Relaxed structures from a DFT study of P on N's site at the threading mixed (a+c) dislocation in GaN (P63mc)

They can include metastable forms and reference structures, such as a clean host or a free molecule. Learned potentials proposed many of the starting structures, and made any amorphous part.

The defect in the dipole's cell (Ga336N335P, charge -1, net moment 1 μB), relaxed in r2SCAN:
672
Lattice="19.2073 -19.3712 2.4399 18.9034 19.3712 -3.2153 0 0 10.3674" pbc="T T T"
N 21.72 9.212 -1.762
N 16.982 11.992 -1.838
N 23.355 11.989 -1.772
N 20.193 11.979 -1.729
N 15.634 14.837 -1.671
Ga 13.694 10.146 -1.577
N 18.813 14.765 -1.592
N 21.969 14.757 -1.6
Ga 28.045 7.442 -1.496
Ga 26.457 10.156 -1.358
N 20.674 17.538 -1.384
N 17.513 17.585 -1.368
Ga 16.903 10.119 -1.263
Ga 15.369 12.948 -1.271
Ga 24.917 7.419 -1.192
Ga 23.308 10.153 -1.163
Ga 24.952 12.91 -1.165
Ga 26.623 4.71 -1.122
Ga 18.55 7.352 -1.135
Ga 21.761 7.386 -1.077
Ga 20.125 10.13 -1.13
Ga 18.599 12.898 -1.087
Ga 21.794 12.903 -1.061
Ga 20.334 4.615 -0.913
Ga 23.509 4.646 -0.938
Ga 17.252 15.707 -0.907
Ga 20.416 15.674 -0.886
Ga 28.593 2.076 -0.797
Ga 25.448 1.916 -0.706
Ga 19.129 18.46 -0.659
Ga 35.397 1.042 -0.569
Ga 32.211 1.273 -0.587
Ga 19.134 1.827 -0.63
Ga 22.292 1.868 -0.642
Ga 30.338 -0.542 -0.495
Ga 27.326 -0.79 -0.376
Ga 24.195 -0.886 -0.349
N 7.087 4.632 -0.28
N 32.57 4.789 -0.348
Ga 12.854 0.538 -0.125
Ga 34.175 3.797 -0.085
N 10.361 4.568 -0.116
N 8.856 7.374 -0.081
Ga 9.894 0.84 0.038
N 10.509 10.165 0.046
Ga 29.319 -3.466 0.102
Ga 3.593 0.922 0.078
Ga 6.751 0.911 0.054
N 12.122 7.31 0.204
Ga 16.783 -3.799 0.315
Ga 5.454 3.693 0.273
Ga 8.663 3.662 0.333
N 29.56 4.79 0.283
N 13.729 4.402 0.405
Ga 7.208 6.46 0.446
N 27.984 7.464 0.444
N 13.732 10.155 0.399
Ga 11.934 3.574 0.557
Ga 10.43 6.408 0.628
N 15.335 7.279 0.588
N 26.411 10.179 0.586
Ga 31.283 -6.417 0.66
N 12.206 -4.777 0.733
Ga 31.196 4.068 0.74
N 16.924 10.126 0.705
N 15.388 12.972 0.695
Ga 15.395 -6.589 0.837
N 26.597 4.685 0.82
N 18.568 7.333 0.828
N 24.895 7.414 0.754
Ga 12.081 9.199 0.838
N 20.123 10.135 0.828
N 23.285 10.164 0.787
N 24.905 12.943 0.784
N 10.647 -7.443 0.895
N 17.127 4.505 0.925
Ga 29.609 6.595 0.899
N 21.763 7.375 0.877
N 18.587 12.919 0.873
N 21.764 12.928 0.893
N 20.359 4.584 1.046
N 23.521 4.622 1.013
Ga 13.677 6.29 1.011
Ga 13.709 12.035 1.045
N 17.169 15.736 1.045
Ga 13.843 -9.273 1.083
N 33.59 -1.559 1.119
Ga 28.022 9.267 1.073
N 20.358 15.709 1.067
Ga 13.845 -4.063 1.191
N 28.643 1.999 1.156
Ga 15.28 9.173 1.188
N 7.561 -7.394 1.251
Ga 12.278 -6.588 1.344
N 9.238 -4.672 1.28
Ga 33.316 -3.449 1.342
N 16.006 1.64 1.347
N 19.16 1.783 1.329
N 22.321 1.836 1.315
N 25.483 1.876 1.253
Ga 26.505 6.526 1.322
N 19.072 18.501 1.295
N 30.317 -0.551 1.432
N 35.396 1.074 1.388
N 32.237 1.354 1.353
Ga 28.2 3.828 1.414
Ga 16.953 6.402 1.404
Ga 18.512 9.204 1.416
Ga 24.884 9.245 1.354
Ga 16.938 11.989 1.385
Ga 10.695 -9.246 1.512
N 6.186 -4.614 1.517
Ga 23.372 6.478 1.525
Ga 21.721 9.224 1.469
Ga 20.167 11.978 1.498
Ga 23.35 11.989 1.462
Ga 15.458 14.817 1.493
N 11.21 -1.99 1.57
N 21.063 -0.962 1.646
N 24.218 -0.921 1.604
N 27.352 -0.847 1.575
Ga 15.595 3.516 1.577
Ga 20.189 6.453 1.553
Ga 18.732 14.749 1.623
Ga 21.928 14.745 1.629
N 8.077 -1.854 1.698
N 14.761 -1.366 1.703
N 17.892 -1.054 1.716
Ga 18.805 3.656 1.74
Ga 25.135 3.732 1.68
Ga 9.171 -6.51 1.793
N 4.926 -1.834 1.786
Ga 35.223 -0.804 1.837
N 12.834 0.567 1.804
Ga 21.993 3.7 1.765
N 34.147 3.878 1.848
Ga 20.628 17.517 1.842
Ga 10.839 -3.827 1.86
N 22.992 -3.71 1.913
N 26.17 -3.674 1.918
Ga 32.137 -0.578 1.93
Ga 17.456 17.543 1.863
N 19.851 -3.748 2.006
N 3.615 0.944 2.033
N 6.773 0.937 2.008
N 9.907 0.879 1.989
Ga 23.958 0.951 2.028
Ga 27.143 1.031 1.972
Ga 30.349 1.434 2.028
N 23.082 -14.725 2.134
N 24.793 -6.466 2.131
N 29.384 -3.555 2.065
Ga 17.663 0.834 2.097
Ga 20.796 0.913 2.067
N 19.921 -14.706 2.212
N 24.827 -11.977 2.243
N 23.26 -9.23 2.244
N 21.607 -6.489 2.17
N 28.032 -6.422 2.246
Ga 7.785 -3.712 2.152
Ga 14.655 0.578 2.247
Ga 33.857 2.023 2.164
N 5.475 3.714 2.23
N 21.634 -11.978 2.273
N 26.474 -9.215 2.285
N 16.76 -3.882 2.25
Ga 4.663 -3.693 2.283
Ga 25.859 -1.793 2.332
Ga 29.028 -1.675 2.311
N 8.693 3.694 2.296
N 16.793 -14.647 2.413
N 18.477 -11.965 2.445
N 20.087 -9.248 2.357
N 18.464 -6.538 2.368
Ga 19.541 -1.882 2.427
Ga 22.696 -1.839 2.358
Ga 12.883 -1.401 2.409
Ga 9.719 -1.005 2.395
N 7.222 6.47 2.405
Ga 16.386 -2.035 2.53
Ga 3.379 -0.922 2.522
Ga 6.542 -0.932 2.47
N 11.967 3.594 2.515
Ga 19.642 -18.437 2.566
N 16.933 -9.256 2.626
N 31.344 -6.389 2.622
Ga 24.622 -4.59 2.622
N 31.072 3.771 2.556
N 10.464 6.422 2.595
Ga 21.491 -15.679 2.745
Ga 21.465 -4.624 2.669
Ga 27.85 -4.514 2.702
Ga 11.57 1.701 2.717
Ga 5.228 1.848 2.729
Ga 8.397 1.816 2.733
N 15.335 -11.934 2.771
Ga 23.223 -7.376 2.819
Ga 26.424 -7.34 2.85
N 15.335 -6.56 2.776
Ga 2.067 1.851 2.764
N 29.545 6.537 2.837
N 12.114 9.187 2.812
Ga 18.36 -15.651 2.87
Ga 23.225 -12.909 2.855
Ga 21.693 -10.154 2.934
Ga 24.866 -10.133 2.892
Ga 20.079 -7.412 2.943
Ga 18.375 -4.685 2.851
Ga 7.102 4.604 2.944
Ga 32.676 4.689 2.899
Ga 20.069 -12.911 2.955
Ga 28.073 -10.132 3.004
N 13.785 -9.241 3.023
N 13.725 -3.778 3.008
N 13.739 6.296 2.989
N 27.972 9.238 3.014
N 13.719 12.069 3.011
Ga 18.549 -10.162 3.125
Ga 29.654 -7.307 3.067
Ga 10.365 4.529 3.098
Ga 8.839 7.357 3.137
Ga 16.941 -12.88 3.199
N 12.203 -11.897 3.217
Ga 16.963 -7.441 3.238
Ga 31.321 -4.495 3.235
N 15.309 9.177 3.16
N 12.214 -6.529 3.283
Ga 15.313 -4.723 3.331
N 33.123 -3.542 3.282
N 26.449 6.483 3.266
N 24.856 9.228 3.3
Ga 10.454 10.146 3.266
N 28.1 3.738 3.352
N 16.98 6.383 3.37
Ga 12.081 7.299 3.414
N 18.526 9.202 3.378
N 21.716 9.214 3.422
N 16.958 12.013 3.353
N 23.35 11.991 3.412
Ga 15.412 -10.144 3.461
N 10.637 -9.21 3.453
N 15.54 3.522 3.518
Ga 29.702 4.739 3.529
N 20.18 6.43 3.51
N 23.339 6.447 3.475
N 20.184 11.985 3.456
N 15.532 14.892 3.468
Ga 13.831 -12.802 3.618
N 25.067 3.68 3.626
Ga 13.762 4.423 3.64
Ga 13.672 10.181 3.614
N 18.778 14.774 3.58
N 21.957 14.76 3.581
Ga 13.839 -7.448 3.679
N 9.11 -6.466 3.737
N 18.764 3.624 3.699
N 21.942 3.658 3.719
Ga 28.044 7.442 3.688
N 10.741 -3.741 3.794
N 35.134 -0.808 3.779
Ga 15.296 7.301 3.798
Ga 26.455 10.157 3.826
N 20.663 17.541 3.797
N 17.492 17.59 3.82
Ga 12.265 -10.112 3.884
N 32.096 -0.583 3.862
N 27.073 0.976 3.931
Ga 16.892 10.134 3.92
Ga 15.339 12.996 3.901
Ga 12.353 -4.731 3.98
N 17.614 0.792 4.047
N 20.741 0.864 4.02
N 23.892 0.9 3.984
N 30.285 1.33 3.967
Ga 18.547 7.357 4.048
Ga 24.916 7.419 3.991
Ga 23.306 10.155 4.02
Ga 24.95 12.911 4.018
Ga 10.711 -7.422 4.14
N 7.715 -3.661 4.097
N 33.846 2.09 4.111
Ga 17.081 4.561 4.137
Ga 26.622 4.709 4.062
Ga 21.759 7.388 4.106
Ga 20.12 10.134 4.053
Ga 18.589 12.907 4.097
Ga 21.789 12.905 4.123
N 4.603 -3.652 4.233
N 14.617 0.55 4.18
Ga 23.509 4.646 4.245
N 22.636 -1.889 4.312
N 25.794 -1.845 4.288
N 28.943 -1.752 4.267
Ga 33.471 -1.753 4.307
N 12.827 -1.326 4.344
Ga 20.332 4.617 4.27
Ga 17.215 15.714 4.274
Ga 20.402 15.676 4.291
N 19.486 -1.937 4.382
N 9.658 -0.952 4.354
N 6.482 -0.884 4.425
Ga 28.592 2.073 4.388
N 19.658 -18.41 4.524
Ga 7.584 -7.392 4.492
Ga 9.265 -4.696 4.525
N 16.382 -2.115 4.48
N 3.323 -0.88 4.476
Ga 22.291 1.868 4.542
Ga 25.449 1.911 4.478
Ga 19.119 18.462 4.528
N 21.401 -4.669 4.619
N 24.56 -4.632 4.579
Ga 35.35 0.98 4.606
Ga 32.206 1.247 4.598
Ga 15.983 1.72 4.569
Ga 19.133 1.828 4.553
N 21.504 -15.658 4.698
N 27.742 -4.583 4.658
Ga 30.318 -0.547 4.698
N 11.506 1.784 4.674
N 2.016 1.891 4.717
N 5.184 1.888 4.683
N 8.357 1.863 4.689
N 18.358 -15.623 4.818
N 23.228 -12.897 4.809
N 24.86 -10.138 4.849
N 23.187 -7.398 4.773
N 26.398 -7.371 4.812
N 18.292 -4.744 4.795
Ga 6.17 -4.627 4.753
Ga 11.156 -2.075 4.804
Ga 24.193 -0.887 4.833
Ga 27.329 -0.812 4.806
N 32.573 4.782 4.835
N 20.056 -12.897 4.904
N 21.67 -10.156 4.884
N 20.026 -7.435 4.889
Ga 8.041 -1.886 4.925
Ga 14.732 -1.283 4.941
Ga 17.872 -0.992 4.938
Ga 21.039 -0.923 4.873
N 7.084 4.631 4.905
N 28.076 -10.155 4.967
N 29.623 -7.39 5.022
N 30.886 -4.6 5.033
Ga 4.888 -1.854 5.014
N 16.91 -12.857 5.139
N 18.51 -10.163 5.069
Ga 22.962 -3.678 5.142
Ga 26.12 -3.64 5.146
Ga 12.853 0.539 5.058
Ga 34.173 3.78 5.096
N 10.361 4.57 5.068
N 8.854 7.374 5.103
N 16.891 -7.473 5.18
Ga 19.836 -3.709 5.24
Ga 29.306 -3.576 5.23
Ga 9.892 0.84 5.222
Ga 6.746 0.911 5.238
N 10.499 10.167 5.237
Ga 18.126 -17.483 5.29
N 15.192 -4.815 5.268
Ga 3.584 0.92 5.262
Ga 23.113 -14.754 5.364
Ga 19.966 -14.748 5.45
N 15.355 -10.16 5.401
Ga 21.604 -6.464 5.403
Ga 24.771 -6.441 5.356
N 12.122 7.319 5.388
Ga 21.661 -11.991 5.507
Ga 24.834 -11.986 5.47
Ga 23.264 -9.221 5.474
Ga 26.456 -9.209 5.507
Ga 27.979 -6.399 5.458
Ga 16.781 -3.798 5.498
Ga 5.451 3.692 5.457
Ga 8.662 3.662 5.517
N 29.562 4.788 5.467
N 13.765 -12.838 5.557
Ga 20.113 -9.24 5.594
N 13.763 -7.483 5.619
Ga 18.485 -6.511 5.609
N 13.727 4.406 5.588
Ga 7.206 6.459 5.63
N 27.985 7.463 5.628
N 13.72 10.201 5.586
Ga 16.864 -14.703 5.654
Ga 18.527 -11.986 5.685
Ga 31.183 -6.378 5.744
Ga 11.934 3.576 5.741
N 12.203 -10.14 5.823
Ga 10.431 6.412 5.811
N 15.329 7.291 5.771
N 26.413 10.177 5.77
Ga 16.981 -9.268 5.868
N 12.204 -4.777 5.917
Ga 31.198 4.062 5.922
N 24.896 7.413 5.937
N 16.924 10.131 5.886
N 15.399 13.012 5.878
Ga 15.402 -11.972 6.013
Ga 15.393 -6.589 6.021
N 26.597 4.685 6.003
N 18.567 7.334 6.011
Ga 12.082 9.212 6.019
N 20.125 10.13 6.01
N 23.287 10.161 5.97
N 24.91 12.941 5.967
N 10.646 -7.442 6.079
N 17.124 4.509 6.107
Ga 29.611 6.594 6.082
N 21.763 7.373 6.06
N 18.602 12.915 6.058
N 21.772 12.924 6.077
N 33.536 -1.59 6.249
N 20.359 4.584 6.23
N 23.521 4.622 6.196
Ga 13.677 6.294 6.194
Ga 13.676 12.115 6.213
N 17.328 15.745 6.229
N 20.415 15.713 6.245
Ga 13.843 -9.273 6.267
N 28.644 2 6.34
Ga 28.023 9.265 6.257
N 7.559 -7.393 6.435
Ga 13.844 -4.063 6.375
N 25.482 1.876 6.435
Ga 15.272 9.192 6.366
Ga 12.273 -11.937 6.461
Ga 12.277 -6.588 6.527
N 9.236 -4.672 6.464
N 32.234 1.355 6.535
N 16.006 1.641 6.531
N 19.159 1.784 6.512
N 22.32 1.836 6.498
Ga 26.506 6.526 6.506
Ga 24.885 9.243 6.538
N 19.112 18.514 6.479
N 30.313 -0.545 6.626
N 35.381 1.066 6.557
Ga 28.2 3.829 6.597
Ga 16.95 6.407 6.586
Ga 18.511 9.204 6.599
Ga 16.942 11.988 6.56
Ga 23.356 11.984 6.645
Ga 10.694 -9.245 6.696
N 6.181 -4.613 6.7
Ga 20.189 6.453 6.736
Ga 23.373 6.477 6.708
Ga 21.723 9.221 6.652
Ga 20.176 11.969 6.681
Ga 15.67 14.812 6.745
Ga 33.318 -3.432 6.824
N 11.209 -1.99 6.753
N 21.061 -0.961 6.83
N 24.216 -0.92 6.787
N 27.343 -0.845 6.754
Ga 15.597 3.516 6.762
Ga 18.824 14.741 6.814
Ga 21.962 14.742 6.813
N 8.074 -1.854 6.881
N 14.761 -1.366 6.886
N 17.891 -1.054 6.9
Ga 18.805 3.657 6.924
Ga 21.993 3.7 6.948
Ga 25.135 3.732 6.862
Ga 9.17 -6.509 6.977
Ga 10.838 -3.826 7.043
N 4.92 -1.833 6.969
Ga 35.184 -0.819 7.008
N 12.834 0.567 6.988
N 34.147 3.876 7.03
Ga 20.654 17.518 7.026
Ga 17.5 17.559 7.034
N 22.989 -3.709 7.097
N 26.165 -3.669 7.108
Ga 32.134 -0.586 7.115
N 18.066 -17.448 7.24
N 19.849 -3.748 7.19
N 29.349 -3.549 7.189
N 3.612 0.944 7.216
N 6.771 0.937 7.191
N 9.906 0.879 7.173
Ga 23.957 0.952 7.212
Ga 27.141 1.035 7.152
Ga 30.353 1.443 7.214
N 23.077 -14.728 7.318
N 24.788 -6.466 7.314
Ga 7.783 -3.711 7.334
Ga 17.663 0.834 7.281
Ga 20.796 0.913 7.251
Ga 33.856 2.02 7.35
N 19.911 -14.717 7.397
N 24.824 -11.979 7.427
N 23.258 -9.232 7.428
N 21.604 -6.49 7.354
N 28.016 -6.416 7.429
N 16.759 -3.882 7.434
Ga 14.655 0.579 7.431
N 5.475 3.715 7.414
N 21.63 -11.982 7.457
N 20.086 -9.249 7.541
N 26.471 -9.215 7.469
Ga 4.657 -3.692 7.464
Ga 22.695 -1.838 7.543
Ga 25.853 -1.789 7.52
Ga 29.013 -1.659 7.475
N 8.692 3.694 7.479
N 16.788 -14.656 7.596
N 18.475 -11.969 7.629
N 18.463 -6.539 7.552
Ga 19.541 -1.882 7.611
Ga 12.882 -1.4 7.592
Ga 9.717 -1.004 7.578
N 7.226 6.475 7.589
N 31.261 -6.358 7.712
Ga 16.386 -2.035 7.714
Ga 3.374 -0.921 7.705
Ga 6.54 -0.931 7.653
N 11.967 3.594 7.698
N 31.073 3.771 7.74
Ga 19.625 -18.447 7.752
N 16.933 -9.258 7.81
Ga 24.618 -4.59 7.807
Ga 31.141 -4.347 7.79
N 10.465 6.422 7.777
Ga 21.485 -15.683 7.929
Ga 21.464 -4.625 7.853
Ga 27.831 -4.516 7.884
Ga 11.569 1.7 7.9
Ga 5.226 1.849 7.912
Ga 8.396 1.816 7.917
Ga 2.064 1.851 7.947
Ga 23.223 -12.911 8.039
N 15.336 -11.937 7.955
Ga 23.22 -7.377 8.003
Ga 26.418 -7.34 8.034
N 15.335 -6.561 7.96
Ga 18.375 -4.685 8.035
N 29.547 6.537 8.021
N 12.122 9.181 7.993
Ga 18.346 -15.671 8.052
Ga 20.064 -12.918 8.139
Ga 21.691 -10.156 8.117
Ga 24.864 -10.134 8.076
Ga 20.078 -7.413 8.127
Ga 7.103 4.607 8.127
Ga 32.678 4.688 8.082
Ga 28.069 -10.133 8.19
N 13.786 -9.243 8.207
Ga 29.651 -7.299 8.242
N 13.726 -3.779 8.192
N 13.741 6.292 8.173
N 27.974 9.238 8.198
N 13.767 12.017 8.197
Ga 18.549 -10.165 8.309
Ga 10.364 4.529 8.281
Ga 8.844 7.364 8.321
N 15.328 9.157 8.339
Ga 16.94 -12.887 8.382
N 12.205 -11.899 8.401
Ga 16.963 -7.443 8.421
N 26.45 6.484 8.45
Ga 10.472 10.159 8.447
N 12.216 -6.531 8.466
Ga 15.314 -4.724 8.515
N 28.101 3.74 8.535
N 24.858 9.227 8.484
Ga 15.412 -10.146 8.644
N 10.639 -9.212 8.636
N 33.779 -3.201 8.607
N 16.985 6.377 8.553
Ga 12.082 7.294 8.597
N 18.535 9.194 8.561
N 15.541 3.52 8.703
Ga 29.703 4.74 8.713
N 20.183 6.427 8.693
N 23.34 6.447 8.659
Ga 13.833 -12.807 8.801
N 25.067 3.683 8.809
Ga 13.763 4.419 8.823
Ga 13.839 -7.45 8.863
N 9.112 -6.468 8.92
N 18.766 3.622 8.882
N 21.944 3.657 8.902
N 10.744 -3.742 8.977
N 35.242 -0.694 8.957
Ga 15.303 7.289 8.981
Ga 12.267 -10.114 9.067
N 32.135 -0.557 9.053
N 27.07 0.988 9.111
Ga 12.356 -4.732 9.163
N 17.615 0.791 9.231
N 20.742 0.863 9.204
N 23.893 0.901 9.168
N 30.291 1.339 9.153
Ga 10.713 -7.423 9.324
N 7.723 -3.661 9.279
N 33.859 2.109 9.301
Ga 17.084 4.558 9.321
N 4.625 -3.651 9.414
N 28.931 -1.711 9.428
N 14.618 0.549 9.364
N 22.64 -1.89 9.496
N 25.801 -1.84 9.475
Ga 33.617 -1.582 9.544
N 12.829 -1.327 9.527
N 9.662 -0.952 9.537
N 19.488 -1.937 9.565
N 6.49 -0.883 9.608
N 19.652 -18.41 9.706
Ga 7.587 -7.394 9.676
Ga 9.27 -4.697 9.708
N 16.383 -2.115 9.664
N 3.341 -0.876 9.658
N 21.409 -4.668 9.803
N 24.582 -4.629 9.763
N 27.816 -4.555 9.848
Ga 15.984 1.718 9.753
N 21.503 -15.657 9.882
Ga 6.184 -4.629 9.937
N 11.508 1.784 9.858
N 2.03 1.897 9.9
N 5.19 1.89 9.866
N 8.36 1.864 9.872
N 18.355 -15.626 9.998
N 23.23 -12.895 9.993
N 24.867 -10.132 10.033
N 23.197 -7.395 9.957
N 26.423 -7.356 9.998
N 18.295 -4.744 9.979
Ga 11.159 -2.076 9.988
N 20.057 -12.897 10.087
N 21.673 -10.154 10.067
N 20.03 -7.434 10.073
Ga 8.047 -1.886 10.109
Ga 14.734 -1.283 10.124
Ga 17.874 -0.992 10.122
Ga 21.041 -0.923 10.057
N 28.087 -10.141 10.153
N 29.686 -7.347 10.222
P 31.48 -4.242 10.204
Ga 4.901 -1.855 10.198
N 16.911 -12.858 10.323
N 18.512 -10.163 10.253
Ga 22.973 -3.678 10.326
Ga 26.144 -3.635 10.33
N 16.893 -7.473 10.364
Ga 19.841 -3.709 10.424
Ga 18.115 -17.488 10.467
Ga 23.113 -14.753 10.548
Ga 24.783 -6.438 10.541
N 15.194 -4.815 10.451
Ga 19.964 -14.749 10.631
N 15.356 -10.16 10.585
Ga 21.609 -6.464 10.587
N 13.766 -12.839 10.74
Ga 21.662 -11.991 10.69
Ga 24.836 -11.983 10.654
Ga 23.268 -9.219 10.658
Ga 26.464 -9.2 10.692
Ga 28.013 -6.386 10.652
Ga 16.864 -14.704 10.837
Ga 20.115 -9.24 10.778
N 13.764 -7.483 10.803
Ga 18.487 -6.511 10.792
Ga 18.528 -11.986 10.868
N 12.204 -10.14 11.006
Ga 16.982 -9.268 11.052
Ga 15.403 -11.972 11.196
Ga 12.274 -11.937 11.644
N 18.1 -17.412 12.42
